Relaxed surfaces of InS (P3m1)

Miller indices refer to the conventional cell with roughly a = 3.9 Å, c = 9.0 Å. A slab's termination, or an adsorbate's site, needn't be the most stable one. Unless it was free, the lattice is the bulk crystal's, which may come from another functional.

A (0001) slab (4 In and 4 S atoms), relaxed in r2SCAN+rVV10 with the first 4 atoms held:
8
Lattice="3.9058 0 0 -1.9529 3.3825 0 0 0 28.5563" pbc="T T F"
In 0 2.255 11.153
S 0 0 12.272
In 0 0 16.284
S 0 2.255 17.869
In 0 0 7.168
S 0 2.255 8.758
In 0 2.255 20.264
S 0 0 21.385

A (10-13) slab (14 In and 14 S atoms), relaxed in r2SCAN+rVV10 with the first 15 atoms held:
28
Lattice="3.9058 0 0 1.9529 13.6396 0 0 0 31.6973" pbc="T T F"
In 1.953 8.655 11.69
In 1.953 12.994 13.147
S 1.953 0.941 13.226
S 3.906 8.875 13.623
In 3.906 6.138 13.951
In 3.906 10.477 15.407
S 1.953 12.064 15.486
S 1.953 6.359 15.884
In 1.953 3.622 16.211
In 1.953 7.961 17.668
S 3.906 9.548 17.747
S 3.906 3.842 18.144
In 3.906 1.105 18.471
In 3.906 5.444 19.928
S 1.953 7.031 20.007
In 3.906 2.14 7.9
S 1.953 0.465 9.038
In 3.906 11.402 9.352
S 3.906 3.47 10.681
In 1.953 2.028 10.932
S 1.953 11.388 11.369
In 3.906 12.156 19.63
S 1.953 1.457 20.55
S 1.953 11.708 21.515
In 3.906 0.284 22.389
In 1.953 3.126 22.363
S 3.906 4.674 22.384
S 1.953 1.165 23.911

A (01-13) slab (14 In and 14 S atoms), relaxed in r2SCAN+rVV10 with the first 16 atoms held:
28
Lattice="3.9058 0 0 -1.9529 13.6396 0 0 0 31.6973" pbc="T T F"
S 0 8.491 11.69
S 0 4.463 12.8
In 1.953 2.565 13.226
In 1.953 8.582 13.276
S 1.953 11.007 13.951
S 1.953 6.979 15.06
In 0 5.081 15.486
In 0 11.098 15.537
S 0 13.524 16.211
S 0 9.496 17.321
In 1.953 7.598 17.747
In 1.953 13.615 17.797
S 0 2.4 18.471
S 1.953 12.012 19.581
In 0 10.114 20.007
In 1.953 2.492 20.057
S 0 2.842 7.545
In 1.953 3.405 8.891
In 0 0.356 9.206
S 1.953 5.897 9.453
S 1.953 1.73 10.704
In 0 6.044 10.991
S 1.953 4.384 21.683
S 1.953 0.966 22.001
In 1.953 12.511 22.305
In 0 3.107 22.822
In 1.953 0.717 25.08
S 0 2.654 25.137
